Relaxed structures from a DFT study of atomic Cl adsorbed on bare GaN(10-10)

They can include metastable forms and reference structures, such as a clean host or a free molecule. Learned potentials proposed many of the starting structures, and made any amorphous part.

A slab (ClGa48N48, net moment 1 μB), relaxed in r2SCAN+rVV10 with the first 48 atoms held:
97
Lattice="10.8451 0 0 -4.9375 9.0948 0 0 0 26" pbc="T T F"
N 8.517 0.959 5
N 0.464 2.475 5
N 3.256 3.991 5
N 6.048 5.507 5
N -2.005 7.022 5
N 0.787 8.538 5
Ga 1.319 0.9 5.248
Ga 4.111 2.416 5.248
Ga 6.903 3.932 5.249
Ga -1.15 5.448 5.248
Ga 1.642 6.963 5.248
Ga 4.434 8.479 5.248
Ga 6.825 0.746 5.797
Ga -1.228 2.262 5.797
Ga 1.564 3.777 5.797
Ga 4.356 5.293 5.797
Ga -3.697 6.809 5.797
Ga -0.904 8.325 5.797
N 3.105 0.939 5.881
N 5.897 2.455 5.882
N -2.155 3.97 5.882
N 0.637 5.486 5.881
N 3.429 7.002 5.881
N -4.624 8.518 5.881
N 7.118 0.207 7.729
N -0.935 1.723 7.729
N 1.857 3.238 7.729
N 4.649 4.754 7.729
N -3.404 6.27 7.729
N -0.612 7.786 7.729
Ga -0.011 0.02 7.779
Ga 2.781 1.536 7.779
Ga 5.574 3.052 7.779
Ga -2.48 4.567 7.779
Ga 0.313 6.083 7.779
Ga 3.105 7.599 7.779
N 1.699 0.199 8.649
Ga 8.215 1.515 8.622
N 4.491 1.715 8.649
Ga 0.163 3.03 8.622
N 7.283 3.232 8.65
Ga 2.955 4.546 8.622
N -0.769 4.747 8.649
Ga 5.747 6.062 8.622
N 2.023 6.262 8.649
Ga -2.306 7.577 8.622
N 4.815 7.778 8.649
Ga 0.486 9.093 8.622
Ga 1.395 0.761 10.496
N 8.516 0.954 10.482
Ga 4.197 2.277 10.501
N 0.465 2.474 10.482
Ga 6.976 3.794 10.509
N 3.261 3.989 10.482
Ga -1.073 5.307 10.509
N 6.052 5.513 10.483
Ga 1.719 6.827 10.508
N -2.003 7.02 10.475
Ga 4.505 8.331 10.501
N 0.781 8.538 10.482
Ga 9.591 2.302 11.341
Ga 1.546 3.822 11.341
Ga 6.802 0.775 11.354
N 3.091 0.957 11.386
N 5.882 2.481 11.404
N 8.671 3.997 11.395
Ga 4.345 5.329 11.354
N 0.625 5.517 11.395
Ga -3.69 6.833 11.38
N 3.415 7.029 11.404
Ga -0.927 8.334 11.379
N -4.631 8.54 11.386
N 9.918 1.693 13.241
N 1.878 3.216 13.24
N -3.384 6.258 13.243
N -0.611 7.763 13.241
N 7.129 0.181 13.252
Ga 2.854 1.551 13.264
Ga 5.593 3.024 13.341
Ga 8.371 4.545 13.333
N 4.665 4.731 13.252
Ga 0.329 6.067 13.333
Ga 3.117 7.567 13.341
Ga 5.845 9.062 13.264
N 1.733 0.138 13.874
Ga 5.338 0.121 13.892
Ga 8.13 1.66 13.882
Ga 0.083 3.177 13.85
Ga 2.879 4.697 13.882
Ga 5.69 6.2 13.892
N 4.496 1.713 14.135
N 7.282 3.234 14.131
N -0.766 4.741 14.087
N 2.021 6.265 14.13
N 4.815 7.774 14.135
Ga -2.297 7.564 14.177
Cl -2.13 7.278 16.308
